Relaxed point defects in PbBa2GeO5 (P21)

Each is one defect in a periodic cell, named by the atoms that it adds and removes. Nearby atoms may have rearranged, and its site needn't be the most stable one. Unless it was free, the lattice is the bulk crystal's, which may come from another functional.

One O vacancy (Ba16Ge8O39Pb8), relaxed in r2SCAN:
71
Lattice="0.0664 0 -11.2819 -0.166 -10.6288 28.2048 -10.7584 0 16.8025" pbc="T T T"
Ba -0.182 -2.65 -2.869
Ge -2.678 -0.061 -2.896
Ba -2.683 -2.313 -0.123
O -2.897 -1.774 2.629
Ge -7.916 -0.039 2.726
Ba -0.209 -2.757 2.785
Ge -2.622 -0.032 2.777
O -1.923 -4.46 4.093
O -5.226 -2.941 5.489
Pb -0.331 -5.074 5.618
Ba -2.73 -2.303 5.552
O -2.199 -4.668 6.914
Ge -8.274 -0.015 8.08
O -3.038 -1.805 8.291
Ba -5.632 -2.633 8.354
Ge -2.785 -5.304 8.454
O -8.346 -1.782 8.486
O -1.944 -4.414 9.726
Pb -5.432 -5.049 11.114
O -5.271 -2.904 11.104
Ba -8.097 -2.516 11.184
O -0.141 -8.267 11.31
Pb -0.36 -5.085 11.253
O -2.242 -4.738 12.552
O -7.221 -4.508 12.685
Ba -5.55 -2.762 14.018
Ge -2.778 -5.403 14.104
O -8.293 -1.783 14.082
O -2.411 -7.135 14.203
O -4.521 -5.246 14.271
O -7.394 -4.82 15.534
Ba -8.135 -2.588 16.783
Ba -2.648 -7.922 16.903
Pb -5.465 -5.088 16.852
O -10.684 -2.969 16.877
O -7.286 -4.524 18.334
O -0.993 -10.375 19.477
O -9.867 -5.178 19.55
Ge -8.126 -5.379 19.619
Ba -5.243 -7.97 19.735
O -2.54 -7.045 19.838
O -4.591 -5.098 19.889
O -7.503 -4.822 21.186
O -3.233 -10.118 21.284
O -5.611 -8.22 22.434
Ba -8.093 -7.533 22.388
O -10.712 -2.967 22.509
Ba -2.767 -7.892 22.637
O -3.79 -9.836 24.08
O -1.129 -10.475 25.006
O -7.912 -7.1 25.121
O -9.864 -5.071 25.231
Ge -8.128 -5.346 25.262
Ba -5.376 -8.049 25.391
O -3.366 -10.12 26.891
O -5.627 -8.255 28.14
Ba -8.145 -7.686 28.084
Pb -5.432 -10.389 28.372
O -8.869 -9.953 29.508
O -3.682 -9.804 29.714
O -6.341 -10.479 30.709
O -7.896 -7.125 30.807
Ba -10.59 -8.176 30.926
O -8.651 -9.847 32.386
Pb -5.556 -10.371 33.889
O -10.792 -8.279 33.934
Pb -10.489 -10.427 34.076
O -6.669 -10.389 36.063
Ba -10.701 -7.842 36.618
O -8.888 -9.765 37.803
Pb -10.621 -10.388 39.253
